Relaxed point defects in Cd4BeTe5 (I-4)

Each is one defect in a periodic cell, named by the atoms that it adds and removes. Nearby atoms may have rearranged, and its site needn't be the most stable one. Unless it was free, the lattice is the bulk crystal's, which may come from another functional.

Na in place of one Cd atom (Be5Cd19NaTe25, charge +1), loosely relaxed in r2SCAN+rVV10:
50
Lattice="0 9.9766 0 -9.9766 0 0 -4.9883 4.9883 15.9059" pbc="T T T"
Cd -6.106 2.049 0.003
Be -9.928 9.937 0.03
Cd -7.893 5.985 0.112
Te -8.245 0.981 1.421
Te -1.737 9.013 1.425
Te -5.683 6.955 1.557
Te -4.159 3.151 1.804
Te -9.251 4.735 2.316
Cd -7.129 8.887 2.924
Be -5.016 5.161 3.003
Cd -10.838 6.96 3.189
Cd -2.848 10.964 3.156
Te -7.114 4.497 4.186
Na -8.029 1.611 4.367
Te -3.21 5.909 4.489
Te -5.096 10.035 4.655
Te -10.91 1.906 4.923
Te -9.111 8.328 4.944
Cd -2.122 4.005 6.265
Cd -4.02 7.948 6.262
Be -10.167 10.074 6.335
Cd -7.977 6.186 6.362
Cd -5.824 11.655 6.786
Te -11.886 9.09 7.75
Te -8.302 10.905 7.799
Te -10.035 5.047 7.881
Te -5.881 6.846 8.092
Te -4.085 3.267 8.158
Cd -11.077 7.059 9.536
Cd -7.151 8.943 9.517
Cd -12.887 11.023 9.522
Cd -9.019 3.039 9.551
Be -5.045 5.048 9.562
Te -6.832 4.136 10.939
Te -13.186 5.853 10.974
Te -5.021 9.971 11.039
Te -9.172 8.179 11.294
Te -10.887 11.842 11.303
Cd -7.886 6.076 12.67
Cd -13.933 7.964 12.689
Be -10.029 10.012 12.691
Cd -5.949 12.05 12.654
Cd -12.099 13.923 12.773
Te -8.14 10.87 14.025
Te -11.823 9.136 14.136
Te -9.975 5.07 14.24
Te -5.812 6.792 14.489
Te -14.115 13.059 14.551
Cd -7.471 8.694 15.601
Cd -8.785 13.021 15.719

Na in place of one Cd atom (Be10Cd39NaTe50, charge -1), relaxed in r2SCAN+rVV10:
100
Lattice="-9.9766 9.9766 6.3624 4.9883 14.965 3.1812 -9.9766 0 -12.7248" pbc="T T T"
Cd -10.982 7.052 -9.593
Na -8.919 2.862 -9.487
Be -14.944 4.982 -9.546
Cd -7.069 8.94 -9.54
Te -6.809 14.085 -8.159
Te -6.734 4.199 -8.122
Te -13.124 5.859 -8.145
Te -4.99 9.977 -7.953
Te -9.116 8.156 -7.765
Te -10.847 11.809 -7.764
Cd -6.018 2.133 -6.398
Cd -7.861 6.028 -6.363
Cd -13.942 7.888 -6.373
Cd -3.962 7.895 -6.367
Be -9.978 9.979 -6.366
Cd -16.017 12.027 -6.351
Cd -6.004 12.068 -6.365
Cd -12.077 13.934 -6.357
Cd -7.869 15.983 -6.337
Te -11.806 9.112 -4.965
Te -18.139 10.781 -5.035
Te -8.151 10.852 -4.968
Te -11.786 19.08 -4.971
Te -9.965 5.002 -4.784
Te -9.987 14.951 -4.79
Te -4.109 3.159 -4.576
Te -5.846 6.839 -4.559
Te -14.107 13.148 -4.576
Te -4.12 13.146 -4.57
Te -15.817 16.797 -4.585
Te -5.92 16.736 -4.504
Cd -2.9 1.028 -3.174
Be -4.982 4.992 -3.187
Cd -10.994 7.07 -3.197
Cd -7.067 8.971 -3.172
Cd -12.904 11.005 -3.179
Cd -2.913 11.008 -3.18
Cd -8.962 12.888 -3.186
Be -14.914 14.999 -3.152
Cd -10.944 17.058 -3.194
Cd -7.064 18.9 -3.182
Cd -12.878 20.969 -3.179
Be -5.033 14.943 -3.144
Te -6.807 4.114 -1.789
Te -3.164 5.855 -1.789
Te -3.163 15.837 -1.799
Te -13.073 15.869 -1.783
Te -6.83 14.04 -1.735
Te -14.992 9.981 -1.602
Te -4.982 9.973 -1.581
Te -0.869 1.811 -1.395
Te -9.106 8.155 -1.401
Te -10.857 11.798 -1.399
Te -0.87 11.812 -1.404
Te -9.093 18.138 -1.375
Te -10.842 21.765 -1.399
Cd -2.043 3.992 0.011
Cd -7.879 6.016 -0.006
Cd -3.947 7.888 -0.005
Be -9.982 9.974 0.002
Be 0.003 9.98 -0.012
Cd -6.01 12.028 0.036
Cd -12.059 13.946 0.004
Cd -2.086 13.954 -0.01
Cd -7.897 15.981 0.001
Cd -3.961 17.875 -0.023
Be -9.98 19.951 0.01
Cd -12.084 23.93 -0.043
Te -11.814 9.103 1.39
Te -1.821 9.123 1.388
Te -8.163 10.833 1.416
Te 1.825 10.84 1.394
Te -11.803 19.083 1.41
Te -8.15 20.84 1.391
Te 0.013 5.003 1.567
Te -9.974 14.957 1.597
Te -0.001 14.959 1.583
Te -5.845 6.809 1.778
Te -4.105 13.145 1.788
Te -5.851 16.788 1.772
Cd -7.063 8.94 3.193
Cd -2.899 10.998 3.177
Cd -8.949 12.883 3.2
Cd 1.029 12.881 3.176
Be -4.985 14.967 3.184
Cd -10.996 17.042 3.187
Cd -1.004 17.049 3.177
Cd -7.068 18.932 3.157
Cd -8.968 22.878 3.161
Te -6.8 14.095 4.587
Te -3.151 15.841 4.572
Te -4.977 19.937 4.74
Te -4.971 9.972 4.757
Te -9.09 18.148 4.943
Te 0.888 18.12 4.959
Cd -6.026 22.005 6.322
Cd -7.913 15.994 6.371
Cd -3.954 17.875 6.357
Te -4.133 23.06 8.098
Be -4.972 24.891 9.504

P in place of one Te atom (Be5Cd20PTe24, charge +1), loosely relaxed in r2SCAN+rVV10:
50
Lattice="0 9.9766 0 -9.9766 0 0 -4.9883 4.9883 15.9059" pbc="T T T"
Be -0.026 9.971 0.008
Cd -2.082 3.987 0.092
Te -8.208 0.933 1.428
Te -1.814 9.069 1.429
Te -10.032 5.142 1.669
Te -5.869 6.76 1.719
Te -4.17 3.127 1.788
Cd -6.66 9.139 2.863
Cd -2.916 1.003 3.161
Cd -8.958 3.046 3.171
Be -5.031 4.957 3.177
Cd -10.925 7.234 3.418
Te -3.171 5.787 4.497
Te -6.888 4.28 4.624
Te -10.843 1.871 4.887
Te -4.981 10.014 4.862
P -9.663 8.115 5.468
Be -9.753 10.12 6.154
Cd -6.079 2.208 6.318
Cd -2.034 3.984 6.34
Cd -8.096 6.26 6.339
Cd -4.015 7.762 6.262
Te -11.425 8.62 7.272
Te -8.074 10.832 7.736
Te -9.904 4.821 7.972
Te -4.115 3.197 8.087
Te -5.891 6.798 8.096
Be -4.994 5.002 9.518
Cd -10.897 6.896 9.547
Cd -7.067 8.908 9.514
Cd -8.835 12.803 9.561
Cd -13.08 11.364 9.901
Te -13.141 5.879 10.916
Te -6.776 4.129 10.968
Te -5.042 9.921 11.185
Te -9.105 8.146 11.309
Te -10.781 11.792 11.336
Cd -12.027 3.997 12.721
Cd -7.882 6.031 12.746
Be -9.983 9.936 12.747
Cd -13.926 7.852 12.769
Cd -6.029 12.063 12.767
Te -11.817 9.108 14.135
Te -8.149 10.806 14.131
Te -9.954 4.978 14.33
Te -14.075 13.176 14.49
Te -5.873 6.842 14.557
Cd -11.02 7.054 15.882
Cd -12.969 10.993 15.888
Cd -8.912 12.857 15.891

P in place of one Te atom (Be10Cd40PTe49, charge -1), relaxed in r2SCAN+rVV10:
100
Lattice="-9.9766 9.9766 6.3624 4.9883 14.965 3.1812 -9.9766 0 -12.7248" pbc="T T T"
Be -9.977 0.004 -12.714
Te -10.006 5.059 -11.067
Cd -8.937 2.955 -9.545
Be -14.941 4.994 -9.533
Cd -10.777 7.204 -9.302
Cd -7.312 8.875 -9.317
Te -13.092 5.875 -8.176
Te -6.843 4.191 -8.105
Te -6.813 14.081 -8.14
Te -5.02 9.954 -7.991
Te -14.954 9.979 -7.95
Te -10.821 11.751 -7.766
P -9.123 8.217 -7.722
Cd -8.035 6.303 -6.525
Be -9.882 9.789 -6.507
Cd -6.027 2.115 -6.392
Cd -13.924 7.871 -6.374
Cd -3.996 7.911 -6.359
Cd -5.993 12.026 -6.368
Cd -15.981 12.06 -6.361
Cd -12.042 13.891 -6.377
Cd -7.887 15.983 -6.354
Te -11.765 9.074 -5.006
Te -8.143 10.802 -5.004
Te -18.13 10.864 -4.953
Te -11.791 19.08 -4.963
Te -9.93 5 -4.817
Te -9.975 14.95 -4.776
Te -4.112 3.159 -4.59
Te -5.906 6.78 -4.628
Te -14.092 13.143 -4.573
Te -4.109 13.138 -4.581
Te -5.851 16.798 -4.582
Te -15.87 16.843 -4.513
Cd -2.9 1.031 -3.17
Be -4.998 4.994 -3.202
Cd -10.991 7.043 -3.216
Cd -7.047 8.932 -3.207
Cd -12.86 10.965 -3.227
Cd -2.903 10.995 -3.173
Cd -8.936 12.837 -3.227
Be -14.989 14.976 -3.173
Be -4.985 14.965 -3.184
Cd -10.994 17.038 -3.183
Cd -7.057 18.962 -3.181
Cd -12.901 20.962 -3.173
Te -6.81 4.115 -1.781
Te -3.17 5.864 -1.792
Te -6.816 14.082 -1.794
Te -13.142 15.844 -1.78
Te -3.154 15.832 -1.787
Te -14.954 9.993 -1.602
Te -4.982 9.961 -1.586
Te -0.869 1.846 -1.381
Te -9.101 8.147 -1.411
Te -10.843 11.791 -1.414
Te -0.865 11.797 -1.39
Te -9.094 18.131 -1.403
Te -10.853 21.776 -1.404
Cd -2.058 4.007 0.029
Cd -7.893 6.017 0.006
Cd -3.928 7.899 0.021
Be -9.975 9.967 -0.003
Be 0.004 9.97 0.028
Cd -6.001 12.052 -0.006
Cd -12.055 13.936 -0.019
Cd -2.078 13.938 0.005
Cd -7.89 15.983 -0.004
Cd -3.963 17.89 -0.026
Be -9.976 19.952 0.001
Cd -12.051 23.923 -0.001
Te -11.796 9.098 1.413
Te -1.786 9.054 1.441
Te -8.15 10.849 1.401
Te 1.843 10.798 1.431
Te -11.804 19.075 1.396
Te -8.149 20.826 1.4
Te -9.977 14.96 1.582
Te 0.004 14.963 1.595
Te -5.853 6.815 1.785
Te -4.115 13.136 1.793
Te -5.85 16.794 1.776
Cd -7.059 8.957 3.191
Cd -2.88 10.982 3.172
Cd -8.945 12.891 3.187
Cd 1.022 12.858 3.167
Be -4.984 14.969 3.192
Cd -10.993 17.046 3.184
Cd -1.026 17.045 3.187
Cd -7.073 18.927 3.189
Cd -8.957 22.869 3.178
Te -6.816 14.113 4.598
Te -3.162 15.835 4.604
Te -4.983 19.946 4.773
Te -9.1 18.119 4.975
Te 0.88 18.126 4.965
Cd -7.898 15.987 6.429
Cd -3.994 17.865 6.401
Cd -6.028 22.012 6.386
Te -4.114 23.122 8.146

Li in place of one Be atom (Be9Cd40LiTe50, charge -1), relaxed in r2SCAN+rVV10:
100
Lattice="-9.9766 9.9766 6.3624 4.9883 14.965 3.1812 -9.9766 0 -12.7248" pbc="T T T"
Li -9.977 0.005 -12.72
Te -9.985 4.986 -11.13
Cd -11 7.067 -9.551
Cd -8.921 2.917 -9.53
Cd -7.067 8.97 -9.538
Te -6.806 4.158 -8.125
Te -13.144 5.867 -8.147
Te -6.946 14.025 -8.054
Te -4.99 9.982 -7.941
Te -9.115 8.162 -7.762
Te -10.899 11.775 -7.748
Cd -6.024 2.088 -6.387
Cd -7.899 6.036 -6.35
Cd -13.974 7.902 -6.37
Cd -3.977 7.909 -6.356
Cd -12.038 13.953 -6.362
Be -10.004 9.965 -6.348
Cd -6.056 12.049 -6.337
Cd -15.944 12.074 -6.336
Cd -7.928 15.96 -6.341
Te -11.828 9.091 -4.952
Te -11.777 19.03 -4.978
Te -8.182 10.812 -4.936
Te -17.995 10.914 -4.873
Te -9.977 4.99 -4.773
Te -9.994 14.96 -4.729
Te -4.149 3.183 -4.605
Te -5.871 6.831 -4.57
Te -4.113 13.141 -4.593
Te -14.05 13.171 -4.559
Te -15.84 16.798 -4.58
Te -5.863 16.795 -4.59
Cd -2.913 1.061 -3.201
Be -4.997 4.999 -3.189
Cd -11.001 7.067 -3.174
Cd -7.085 8.946 -3.153
Cd -12.886 11.005 -3.168
Cd -2.912 11.01 -3.186
Cd -8.958 12.87 -3.179
Be -14.958 14.983 -3.171
Be -4.989 14.965 -3.197
Cd -11 17.039 -3.156
Cd -7.063 18.931 -3.195
Cd -12.874 20.93 -3.206
Te -6.806 4.11 -1.785
Te -3.183 5.908 -1.809
Te -6.81 14.089 -1.798
Te -3.165 15.835 -1.795
Te -13.146 15.853 -1.761
Te -14.928 9.964 -1.55
Te -4.996 9.995 -1.595
Te -0.931 1.961 -1.494
Te -9.114 8.14 -1.374
Te -10.847 11.795 -1.383
Te -0.872 11.793 -1.4
Te -9.094 18.149 -1.405
Te -10.864 21.773 -1.398
Cd -2.095 4.01 -0.034
Cd -7.89 5.998 0.01
Cd -3.967 7.916 -0.013
Be -9.975 9.973 0.024
Be 0.004 9.968 0
Cd -6.024 12.065 0.001
Cd -12.066 13.938 0.004
Cd -2.079 13.944 -0.006
Cd -7.882 15.999 -0.031
Cd -3.955 17.872 -0.01
Be -9.978 19.962 -0.003
Cd -12.019 23.944 0.021
Te -11.79 9.093 1.426
Te -1.824 9.104 1.395
Te -8.147 10.856 1.41
Te 1.819 10.851 1.395
Te -11.801 19.088 1.397
Te -8.155 20.822 1.402
Te -9.969 15.001 1.538
Te 0.004 14.952 1.571
Te -5.832 6.792 1.758
Te -4.114 13.138 1.775
Te -5.852 16.775 1.764
Cd -7.079 8.908 3.162
Cd -2.934 10.982 3.182
Cd -8.975 12.928 3.155
Cd 0.982 12.865 3.205
Be -4.983 14.959 3.181
Cd -10.996 17.045 3.167
Cd -0.995 17.034 3.171
Cd -7.085 18.9 3.16
Cd -8.926 22.851 3.207
Te -6.802 14.085 4.576
Te -3.15 15.833 4.568
Te -4.996 19.901 4.727
Te -5.015 9.976 4.759
Te -9.105 18.113 4.965
Te 0.893 18.123 4.957
Cd -5.981 21.981 6.344
Cd -7.898 15.964 6.369
Cd -3.961 17.862 6.356
Be 0.01 19.934 6.353
Te -4.061 22.981 8.064

Bi in place of one Te atom (Be5BiCd20Te24, charge +1, atomic moments summing to 1.3 μB), relaxed in r2SCAN+rVV10:
50
Lattice="0 9.9766 0 -9.9766 0 0 -4.9883 4.9883 15.9059" pbc="T T T"
Be -9.956 9.978 0.01
Te -8.144 0.905 1.393
Te -1.789 9.06 1.393
Bi -9.905 4.968 1.543
Te -4.129 3.145 1.805
Te -5.858 6.825 1.755
Be -5.011 4.999 3.169
Cd -7.074 8.945 3.176
Cd -2.915 10.952 3.171
Cd -8.97 2.806 3.291
Cd -1.075 7.043 3.251
Te -6.84 4.138 4.562
Te -3.214 5.845 4.608
Te -5.003 9.973 4.76
Te -10.908 1.79 4.997
Te -9.109 8.15 4.957
Cd -6.023 2.073 6.354
Cd -2.095 3.961 6.387
Cd -7.901 6.025 6.383
Cd -3.97 7.917 6.374
Be -9.984 9.966 6.388
Te -11.802 9.094 7.773
Te -8.154 10.85 7.755
Te -9.98 4.985 7.942
Te -4.136 3.159 8.142
Te -5.856 6.817 8.14
Be -4.987 4.999 9.541
Cd -10.989 7.062 9.544
Cd -7.046 8.962 9.532
Cd -12.889 10.997 9.541
Cd -8.934 12.904 9.538
Te -13.134 5.864 10.932
Te -6.798 4.129 10.95
Te -4.981 9.983 11.137
Te -9.074 8.152 11.3
Te -10.831 11.804 11.301
Cd -7.898 6.024 12.719
Cd -13.915 7.907 12.702
Be -9.944 9.975 12.677
Cd -5.971 12.076 12.718
Cd -12.027 13.947 12.691
Te -11.747 9.099 14.067
Te -8.128 10.87 14.104
Te -9.964 4.992 14.31
Te -5.825 6.82 14.51
Te -14.055 13.176 14.487
Cd -7.183 8.888 15.846
Cd -12.838 10.994 15.817
Cd -10.994 7.081 15.867
Cd -8.943 12.892 15.891

Bi in place of one Te atom (Be5BiCd20Te24, charge +3), relaxed in r2SCAN+rVV10:
50
Lattice="0 9.9766 0 -9.9766 0 0 -4.9883 4.9883 15.9059" pbc="T T T"
Cd -4.003 7.896 0.038
Be -9.874 0.063 0.069
Te -1.863 9.237 1.313
Te -8.139 1.027 1.482
Te -3.9 3.197 1.794
Te -5.88 6.839 1.846
Bi -1.314 4.799 2.15
Be -5.011 4.962 3.154
Cd -7.123 9.018 3.188
Cd -9.229 2.97 3.256
Cd -2.887 10.952 3.312
Cd -1.259 7.735 3.502
Te -6.862 4.031 4.445
Te -3.024 5.695 4.527
Te -4.992 9.91 4.765
Te -9.015 8.09 5.041
Te -10.857 1.673 5.117
Cd -6.039 2.056 6.308
Cd -7.836 5.848 6.353
Cd -11.989 3.814 6.54
Cd -3.92 8.037 6.517
Be -9.898 9.889 6.478
Te -8.088 10.821 7.791
Te -11.697 9.012 7.856
Te -9.913 4.953 7.967
Te -4.174 3.121 8.118
Te -5.802 6.741 8.071
Be -4.94 4.969 9.529
Cd -6.988 8.894 9.492
Cd -12.881 10.981 9.481
Cd -10.914 6.972 9.626
Cd -8.893 12.861 9.556
Te -6.772 4.15 10.926
Te -13.105 5.817 10.938
Te -4.958 9.97 11.093
Te -9.01 8.153 11.31
Te -10.869 11.805 11.255
Cd -13.879 7.913 12.608
Be -9.962 9.995 12.588
Cd -5.932 12.077 12.62
Cd -7.84 6.02 12.705
Cd -12.039 13.911 12.708
Te -8.214 11.034 13.968
Te -11.729 9.094 14.053
Te -9.926 4.967 14.285
Te -5.728 6.821 14.484
Te -14.121 13.173 14.535
Cd -7.384 8.832 15.268
Cd -12.481 11.247 15.589
Cd -11.066 6.998 15.75

Bi in place of one Te atom (Be5BiCd20Te24, charge +2, atomic moments summing to 2 μB), relaxed in r2SCAN+rVV10:
50
Lattice="0 9.9766 0 -9.9766 0 0 -4.9883 4.9883 15.9059" pbc="T T T"
Be -9.97 9.977 0.024
Te -8.126 0.879 1.38
Te -1.831 9.082 1.382
Bi -9.969 4.991 1.612
Te -4.078 3.161 1.789
Te -5.892 6.807 1.787
Be -4.993 4.982 3.167
Cd -7.078 8.955 3.204
Cd -2.916 10.966 3.189
Cd -8.89 2.775 3.283
Cd -1.069 7.154 3.269
Te -6.813 4.138 4.58
Te -3.183 5.848 4.573
Te -4.993 9.97 4.764
Te -10.885 1.821 4.975
Te -9.098 8.165 4.985
Cd -6.021 2.057 6.368
Cd -2.096 3.97 6.386
Cd -7.903 6.02 6.395
Cd -3.957 7.915 6.377
Be -9.983 9.991 6.394
Te -11.797 9.102 7.768
Te -8.156 10.855 7.766
Te -9.986 4.984 7.944
Te -4.132 3.162 8.136
Te -5.85 6.816 8.132
Be -4.989 4.996 9.536
Cd -10.99 7.06 9.548
Cd -7.055 8.954 9.533
Cd -12.889 11.002 9.534
Cd -8.943 12.906 9.542
Te -6.804 4.13 10.94
Te -13.133 5.842 10.935
Te -4.982 9.979 11.121
Te -9.086 8.151 11.312
Te -10.84 11.797 11.306
Cd -7.909 6.014 12.71
Cd -13.931 7.896 12.675
Be -9.961 9.974 12.688
Cd -6.004 12.06 12.684
Cd -12.033 13.93 12.702
Te -11.774 9.066 14.085
Te -8.149 10.872 14.101
Te -9.972 4.979 14.309
Te -5.818 6.793 14.487
Te -14.109 13.147 14.503
Cd -7.149 8.881 15.783
Cd -12.77 11.045 15.766
Cd -10.962 7.067 15.884
Cd -8.976 12.878 15.891

Bi in place of one Te atom (Be10BiCd40Te49, charge -1), relaxed in r2SCAN+rVV10:
100
Lattice="-9.9766 9.9766 6.3624 4.9883 14.965 3.1812 -9.9766 0 -12.7248" pbc="T T T"
Cd -8.944 2.933 -9.543
Cd -10.931 7.087 -9.476
Cd -7.152 8.911 -9.487
Be -4.989 14.961 -9.536
Te -13.161 5.847 -8.162
Te -6.802 4.107 -8.133
Te -6.818 14.093 -8.138
Te -14.957 9.982 -7.952
Te -4.977 9.987 -7.972
Bi -9.145 8.222 -7.685
Te -10.869 11.855 -7.748
Cd -6.013 2.089 -6.356
Cd -7.906 6.09 -6.409
Cd -13.911 7.891 -6.378
Cd -3.994 7.919 -6.356
Cd -6.006 12.04 -6.369
Cd -15.982 12.061 -6.358
Cd -12.071 13.982 -6.361
Be -10.014 10.067 -6.297
Cd -7.894 15.993 -6.349
Be -9.996 19.947 -6.349
Te -18.13 10.853 -4.958
Te -11.823 19.084 -4.958
Te -11.828 9.137 -4.924
Te -8.154 10.898 -4.927
Te -9.96 4.976 -4.762
Te -9.982 14.986 -4.757
Te -4.116 3.171 -4.565
Te -5.849 6.796 -4.564
Te -14.089 13.149 -4.576
Te -4.124 13.148 -4.574
Te -15.828 16.8 -4.578
Te -5.857 16.807 -4.573
Cd -2.91 1.026 -3.177
Be -4.973 5 -3.16
Cd -10.992 7.066 -3.205
Cd -7.075 8.945 -3.206
Cd -2.912 11.005 -3.172
Cd -8.943 12.917 -3.153
Be -14.972 14.967 -3.18
Be -4.984 14.979 -3.174
Cd -11.006 17.063 -3.168
Cd -7.062 18.967 -3.174
Cd -12.872 20.988 -3.156
Cd -12.914 11.008 -3.147
Te -6.809 4.125 -1.775
Te -3.152 5.866 -1.761
Te -6.8 14.119 -1.755
Te -3.163 15.847 -1.767
Te -13.15 15.851 -1.774
Te -14.984 9.968 -1.566
Te -5.007 9.981 -1.602
Te -0.87 1.819 -1.4
Te -9.109 8.163 -1.405
Te -10.855 11.823 -1.388
Te -0.876 11.811 -1.4
Te -9.104 18.144 -1.392
Te -10.822 21.796 -1.393
Cd -2.074 3.963 0.007
Cd -7.895 6.027 0.004
Cd -3.96 7.919 0.003
Be -9.973 9.99 -0.003
Be -0.003 9.991 0.01
Cd -6.002 12.061 0.003
Cd -2.08 13.947 0.007
Cd -12.069 13.959 0.008
Cd -7.895 16.014 0.018
Cd -3.981 17.882 0.014
Be -9.976 19.963 0.013
Cd -12.062 23.918 0.004
Te -11.797 9.122 1.39
Te -1.823 9.098 1.393
Te -8.149 10.857 1.404
Te 1.837 10.86 1.383
Te -11.804 19.086 1.405
Te -8.145 20.833 1.404
Te -0.014 4.986 1.584
Te -9.98 14.974 1.594
Te 0.002 14.965 1.594
Te -5.859 6.819 1.786
Te -4.11 13.139 1.794
Te -5.864 16.794 1.807
Cd -7.066 8.959 3.193
Cd -2.884 10.985 3.183
Cd -8.953 12.894 3.185
Cd 1.025 12.864 3.175
Be -4.989 14.964 3.19
Cd -10.996 17.059 3.191
Cd -1.016 17.054 3.176
Cd -7.075 18.941 3.194
Cd -8.95 22.859 3.189
Te -6.814 14.099 4.591
Te -3.167 15.864 4.569
Te -4.988 19.97 4.768
Te -9.101 18.134 4.978
Te 0.868 18.13 4.969
Cd -7.896 15.99 6.396
Cd -3.98 17.881 6.363
Cd -6.026 22.05 6.358
Te -4.116 23.119 8.145

Bi in place of one Te atom (Be10BiCd40Te49, atomic moments summing to 0.7 μB), relaxed in r2SCAN+rVV10:
100
Lattice="-9.9766 9.9766 6.3624 4.9883 14.965 3.1812 -9.9766 0 -12.7248" pbc="T T T"
Cd -8.937 2.917 -9.557
Cd -10.958 7.099 -9.567
Be -14.947 4.988 -9.544
Cd -7.007 8.833 -9.541
Te -6.761 4.082 -8.161
Te -13.121 5.868 -8.159
Te -6.8 14.094 -8.136
Te -4.985 9.968 -7.939
Bi -9.182 8.209 -7.67
Te -10.848 11.846 -7.746
Cd -7.729 6.083 -6.445
Cd -13.93 7.898 -6.376
Cd -3.92 7.901 -6.356
Be -19.942 9.972 -6.36
Cd -15.974 12.062 -6.372
Cd -6.003 12.063 -6.351
Cd -12.045 13.992 -6.361
Cd -7.872 15.996 -6.356
Cd -5.984 2.075 -6.347
Be -10.024 10.088 -6.255
Te -18.115 10.851 -4.97
Te -11.782 19.091 -4.954
Te -9.894 5.062 -4.854
Te -11.826 9.12 -4.92
Te -8.141 10.901 -4.919
Te -9.957 14.981 -4.767
Te -4.092 3.168 -4.572
Te -14.057 13.128 -4.593
Te -4.096 13.14 -4.575
Te -15.776 16.742 -4.616
Te -5.831 16.799 -4.579
Te -5.787 6.828 -4.548
Cd -2.89 1.023 -3.174
Be -4.946 4.99 -3.161
Cd -10.956 7.07 -3.2
Cd -7.053 8.962 -3.186
Cd -2.882 11.002 -3.168
Be -14.918 14.939 -3.188
Be -4.968 14.97 -3.178
Cd -10.961 17.067 -3.173
Cd -7.021 18.96 -3.184
Cd -12.877 20.979 -3.174
Cd -12.889 11.013 -3.131
Cd -8.938 12.924 -3.145
Te -6.789 4.127 -1.782
Te -3.126 5.873 -1.771
Te -6.786 14.115 -1.761
Te -13.109 15.844 -1.788
Te -3.15 15.851 -1.778
Te -14.963 9.959 -1.57
Te -4.979 9.984 -1.6
Te -0.85 1.822 -1.4
Te -9.08 8.157 -1.399
Te -10.832 11.806 -1.377
Te -0.833 11.809 -1.392
Te -9.055 18.154 -1.401
Te -10.834 21.781 -1.398
Cd -2.059 3.963 -0.006
Cd -7.87 6.021 0.003
Cd -3.957 7.908 -0.012
Be -9.961 9.97 0.011
Be 0.016 9.973 0.01
Cd -5.994 12.06 -0.002
Cd -2.061 13.947 -0.004
Cd -12.038 13.952 0.013
Cd -7.875 16.007 0.009
Cd -3.945 17.922 -0.034
Be -9.943 19.964 0.002
Cd -12.047 23.922 0.001
Te -11.785 9.097 1.415
Te -1.84 9.119 1.369
Te -8.135 10.852 1.399
Te -11.763 19.094 1.405
Te -8.108 20.837 1.382
Te 1.833 10.802 1.452
Te 0.008 4.979 1.571
Te -9.955 14.976 1.592
Te 0.022 14.953 1.588
Te -5.835 6.819 1.785
Te -4.096 13.145 1.777
Te -5.826 16.818 1.768
Cd -7.057 8.952 3.179
Cd -2.89 11.001 3.181
Cd -8.94 12.887 3.177
Cd 1.038 12.878 3.191
Be -4.968 14.978 3.164
Cd -10.972 17.057 3.186
Cd -0.99 17.053 3.168
Cd -7.05 18.938 3.178
Cd -8.923 22.853 3.181
Te -6.791 14.098 4.563
Te -3.146 15.865 4.556
Te -4.978 9.978 4.762
Te -4.973 19.966 4.767
Te -9.075 18.136 4.967
Te 0.896 18.132 4.961
Cd -3.925 17.894 6.341
Cd -7.889 15.974 6.355
Cd -6.01 22.02 6.384
Te -4.103 23.116 8.145

Cu in place of one Cd atom (Be10Cd39CuTe50, charge -1), relaxed in r2SCAN+rVV10:
100
Lattice="-9.9766 9.9766 6.3624 4.9883 14.965 3.1812 -9.9766 0 -12.7248" pbc="T T T"
Be -9.956 0.046 -12.673
Te -9.905 4.807 -10.991
Cd -10.954 6.979 -9.586
Cu -8.938 2.895 -9.543
Cd -7.08 8.934 -9.538
Te -6.957 4.033 -8.285
Te -13.135 5.851 -8.143
Te -6.819 14.109 -8.132
Te -4.995 9.975 -7.957
Te -14.979 9.992 -7.933
Te -9.108 8.128 -7.758
Te -10.851 11.799 -7.761
Cd -6.04 2.141 -6.44
Cd -7.874 5.923 -6.436
Cd -13.948 7.887 -6.375
Cd -3.975 7.885 -6.371
Be -9.973 9.964 -6.368
Cd -6.001 12.07 -6.368
Be -9.977 19.948 -6.354
Cd -16.078 12.032 -6.31
Cd -12.057 13.941 -6.347
Cd -7.812 16.041 -6.304
Te -11.803 9.1 -4.965
Te -8.145 10.847 -4.97
Te -11.815 19.079 -4.959
Te -9.978 4.982 -4.793
Te -18.231 11 -4.843
Te -9.956 14.982 -4.788
Te -5.681 16.86 -4.698
Te -4.134 3.156 -4.596
Te -5.876 6.787 -4.6
Te -14.105 13.132 -4.591
Te -4.102 13.154 -4.595
Te -15.862 16.773 -4.586
Cd -2.904 1.039 -3.175
Be -4.983 4.982 -3.181
Cd -10.994 7.051 -3.197
Cd -7.066 8.935 -3.2
Cd -12.897 10.998 -3.184
Cd -2.911 11.006 -3.197
Cd -8.948 12.897 -3.195
Be -15.032 14.926 -3.17
Be -4.981 15.019 -3.236
Cd -11.018 17.03 -3.177
Cd -7.025 18.85 -3.247
Cd -12.886 20.986 -3.175
Te -6.813 4.112 -1.779
Te -3.155 5.848 -1.772
Te -6.801 14.121 -1.815
Te -13.178 15.819 -1.793
Te -3.149 15.844 -1.801
Te -14.97 9.973 -1.594
Te -4.99 9.97 -1.604
Te -0.879 1.842 -1.389
Te -9.106 8.149 -1.406
Te -10.846 11.803 -1.411
Te -0.874 11.79 -1.401
Te -9.098 18.138 -1.428
Te -10.858 21.798 -1.39
Cd -12.083 23.998 -0.057
Cd -7.897 6.009 0.007
Cd -3.96 7.893 0
Be -9.975 9.978 -0.004
Be -0.002 9.964 0.006
Cd -6.011 12.075 -0.031
Cd -12.072 13.94 -0.009
Cd -2.086 13.948 -0.014
Cd -7.899 15.997 -0.015
Cd -3.966 17.873 -0.02
Be -9.976 19.954 -0.013
Cd -2.02 4.009 0.067
Te -11.799 9.107 1.402
Te -1.814 9.078 1.416
Te 1.829 10.848 1.402
Te -8.149 10.86 1.389
Te -11.802 19.074 1.388
Te -8.15 20.816 1.401
Te -9.98 14.962 1.573
Te -0.003 14.961 1.583
Te -5.865 6.818 1.791
Te -4.116 13.132 1.78
Te -5.859 16.787 1.78
Cd -7.071 8.966 3.19
Cd -2.916 10.979 3.189
Cd -8.958 12.891 3.186
Cd 1.03 12.89 3.187
Be -4.995 14.957 3.188
Cd -11 17.04 3.178
Cd -1.012 17.045 3.189
Cd -7.082 18.916 3.197
Cd -8.957 22.865 3.175
Te -6.818 14.089 4.591
Te -3.162 15.836 4.582
Te -4.996 19.957 4.778
Te -9.108 18.101 4.984
Te 0.877 18.128 4.97
Cd -7.98 15.92 6.425
Cd -3.984 17.864 6.37
Cd -5.995 22.051 6.383
Te -4.108 23.149 8.174
